Relaxed structures: Pm-3m MgPd(110) on Fm-3m Ir(110)

3 cells of MgPd(110) on 4 of Ir(110), with [1-11] along [1-10]; the film is strained by −0.4% and −0.4% in the plane and +0.5% along its normal. The learned potential PET-MAD placed the film on the substrate, for up to three pairs of terminations. DFT then relaxed up to 6 Å on each side of the interface, with the rest of the substrate held and the rest of the film rigid, and the same atoms of each slab alone.

The interface (36 Ir, 18 Mg and 18 Pd atoms), relaxed in r2SCAN+rVV10:
72
Lattice="5.4201 0 0 0 7.6652 0 0 0 38.4" pbc="T T F"
Ir 0.005 3.831 7.212
Ir 2.715 3.831 7.212
Ir 0.005 7.664 7.212
Ir 2.715 7.664 7.212
Ir 1.359 1.916 8.41
Ir 4.069 1.916 8.41
Ir 1.359 5.748 8.41
Ir 4.069 5.748 8.41
Ir 0.002 0 9.809
Ir 2.712 0 9.809
Ir 0.002 3.832 9.809
Ir 2.712 3.832 9.809
Ir 1.355 1.916 11.189
Ir 4.065 1.916 11.189
Ir 1.355 5.748 11.189
Ir 4.065 5.748 11.189
Ir 0 0 12.509
Ir 2.71 0 12.509
Ir 0 3.833 12.509
Ir 2.71 3.833 12.509
Ir 1.355 1.917 13.878
Ir 4.065 1.914 13.878
Ir 1.356 5.75 13.878
Ir 4.065 5.747 13.878
Ir 2.705 0.001 15.225
Ir 5.418 0.005 15.217
Ir 0.002 3.826 15.216
Ir 2.715 3.831 15.225
Ir 1.373 1.907 16.61
Ir 4.047 1.923 16.612
Ir 4.078 5.719 16.598
Ir 1.342 5.777 16.598
Ir 0.02 0.014 17.862
Ir 5.4 3.815 17.86
Ir 2.635 3.866 17.876
Ir 2.786 7.629 17.878
Mg 5.394 5.735 19.768
Mg 1.571 0.717 20.028
Mg 3.835 3.07 20.015
Pd 2.684 5.735 19.954
Pd 4.288 0.523 20.192
Pd 1.117 3.273 20.183
Pd 4.562 4.455 22.242
Pd 0.833 7.001 22.246
Pd 2.702 1.897 22.291
Mg 5.412 1.898 22.288
Mg 1.851 4.501 22.286
Mg 3.545 6.953 22.288
Mg 1.784 0.61 24.486
Pd 4.494 0.613 24.502
Pd 0.907 3.175 24.503
Mg 3.617 3.179 24.486
Pd 2.699 5.726 24.522
Mg 5.409 5.726 24.483
Pd 2.701 1.893 26.724
Mg 5.411 1.893 26.724
Mg 1.798 4.448 26.724
Pd 4.508 4.448 26.724
Pd 0.894 7.003 26.724
Mg 3.605 7.003 26.724
Mg 1.797 0.617 28.916
Pd 4.508 0.617 28.95
Pd 0.894 3.172 28.95
Mg 3.604 3.172 28.916
Pd 2.701 5.727 28.95
Mg 5.41 5.727 28.916
Pd 2.696 1.901 31.019
Pd 4.503 4.456 31.019
Pd 0.89 7.011 31.019
Mg 5.406 1.902 31.253
Mg 1.793 4.457 31.253
Mg 3.6 7.012 31.253

The strained slab of Pm-3m MgPd(110) alone (18 Mg and 18 Pd atoms), relaxed in r2SCAN+rVV10:
36
Lattice="5.4201 0 0 0 7.6652 0 0 0 25.6" pbc="T T F"
Mg 1.8 0.609 7.063
Mg 3.607 3.164 7.063
Mg 5.414 5.719 7.063
Pd 4.51 0.609 7.378
Pd 0.897 3.164 7.378
Pd 2.704 5.719 7.378
Pd 2.705 1.885 9.408
Pd 4.512 4.44 9.408
Pd 0.898 6.995 9.408
Mg 5.415 1.885 9.482
Mg 1.802 4.44 9.482
Mg 3.609 6.995 9.482
Mg 1.802 0.607 11.652
Pd 4.513 0.607 11.703
Pd 0.899 3.162 11.703
Mg 3.609 3.162 11.652
Pd 2.706 5.717 11.703
Mg 5.416 5.717 11.652
Pd 2.706 1.884 13.907
Mg 5.416 1.884 13.907
Mg 1.803 4.439 13.907
Pd 4.513 4.439 13.907
Pd 0.9 6.994 13.907
Mg 3.61 6.994 13.907
Mg 1.802 0.607 16.099
Pd 4.513 0.607 16.133
Pd 0.899 3.162 16.133
Mg 3.609 3.163 16.099
Pd 2.706 5.718 16.133
Mg 5.415 5.718 16.099
Pd 2.701 1.891 18.203
Pd 4.508 4.446 18.203
Pd 0.895 7.001 18.203
Mg 5.412 1.893 18.437
Mg 1.798 4.448 18.437
Mg 3.605 7.003 18.437
